Relaxed point defects in Hg2AsTe5K12 (R-3m)

Each is one defect in a periodic cell, named by the atoms that it adds and removes. Nearby atoms may have rearranged, and its site needn't be the most stable one. Unless it was free, the lattice is the bulk crystal's, which may come from another functional.

One Te vacancy (As6Hg12K72Te29), relaxed in r2SCAN+rVV10:
119
Lattice="8.6261 4.9803 0 0 9.9605 0 2.8754 1.6601 56.287" pbc="T T T"
K 2.875 1.66 1.495
K 5.75 6.64 1.499
K 8.626 11.62 1.499
As 2.875 4.98 2.466
As 8.626 4.98 2.466
As 5.751 9.96 2.466
K 5.749 3.319 3.435
K 2.875 8.303 3.435
K 8.628 8.299 3.435
K 2.875 4.991 5.739
K 8.617 4.975 5.739
K 5.76 9.955 5.739
Te 5.748 3.318 6.939
Te 2.875 8.304 6.939
Te 8.629 8.299 6.939
K 2.875 1.66 8.024
K 5.751 6.64 8.103
K 8.626 11.621 8.103
K 5.785 3.34 10.443
K 2.875 8.26 10.443
K 8.591 8.321 10.443
Te 5.751 6.64 11.626
Te 8.626 11.62 11.626
K 8.557 4.941 12.877
K 2.875 5.06 12.877
K 5.82 9.921 12.877
Hg 5.619 3.244 13.973
Hg 8.758 8.224 13.973
Hg 2.875 8.453 13.973
K 5.751 6.64 15.212
K 8.626 11.621 15.212
K 2.876 1.66 15.345
Te 2.875 4.974 16.403
Te 8.631 4.983 16.403
Te 5.745 9.964 16.403
K 5.768 3.33 17.58
K 2.875 8.281 17.58
K 8.609 8.31 17.58
K 2.875 4.974 19.923
K 8.631 4.983 19.923
K 5.746 9.964 19.923
Te 5.753 3.322 21.091
Te 2.875 8.298 21.091
Te 8.624 8.302 21.091
K 2.876 1.66 22.26
K 5.751 6.64 22.26
K 8.626 11.621 22.26
K 5.751 3.32 24.596
K 2.875 8.3 24.596
K 8.626 8.301 24.596
Te 2.876 1.66 25.78
Te 5.751 6.64 25.781
Te 8.626 11.621 25.781
K 2.876 4.98 26.954
K 8.626 4.98 26.954
K 5.751 9.961 26.954
Hg 5.751 3.32 28.151
Hg 2.876 8.3 28.151
Hg 8.626 8.301 28.151
K 2.876 1.66 29.347
K 5.751 6.64 29.348
K 8.626 11.621 29.348
Te 2.876 4.98 30.523
Te 8.626 4.98 30.523
Te 5.751 9.961 30.523
K 5.751 3.32 31.706
K 2.876 8.301 31.706
K 8.626 8.301 31.706
K 2.876 4.98 34.042
K 8.626 4.98 34.042
K 5.751 9.961 34.042
Te 5.751 3.32 35.213
Te 2.876 8.301 35.213
Te 8.626 8.301 35.213
K 2.876 1.66 36.382
K 5.751 6.64 36.382
K 8.626 11.621 36.382
K 5.751 3.32 38.717
K 2.875 8.301 38.717
K 8.626 8.301 38.717
Te 2.875 1.66 39.902
Te 5.751 6.64 39.902
Te 8.626 11.621 39.902
K 2.875 4.98 41.075
K 8.626 4.98 41.075
K 5.751 9.961 41.075
Hg 5.751 3.32 42.272
Hg 2.875 8.301 42.272
Hg 8.626 8.301 42.272
K 2.875 1.66 43.469
K 5.751 6.64 43.469
K 8.626 11.621 43.469
Te 2.875 4.98 44.643
Te 8.626 4.98 44.643
Te 5.751 9.961 44.643
K 5.751 3.32 45.824
K 2.875 8.301 45.825
K 8.626 8.301 45.825
K 2.875 4.98 48.163
K 8.626 4.98 48.163
K 5.751 9.961 48.163
Te 5.751 3.32 49.33
Te 2.875 8.301 49.33
Te 8.626 8.3 49.33
K 2.876 1.66 50.514
K 5.751 6.64 50.514
K 8.626 11.621 50.514
K 5.751 3.32 52.822
K 2.875 8.3 52.823
K 8.626 8.3 52.823
As 2.876 1.66 53.794
As 5.751 6.64 53.794
As 8.626 11.621 53.794
K 8.625 4.98 54.75
K 2.875 4.98 54.75
K 5.75 9.961 54.75
Hg 5.75 6.644 56.274
Hg 11.494 6.636 56.274
Hg 8.629 11.619 56.274
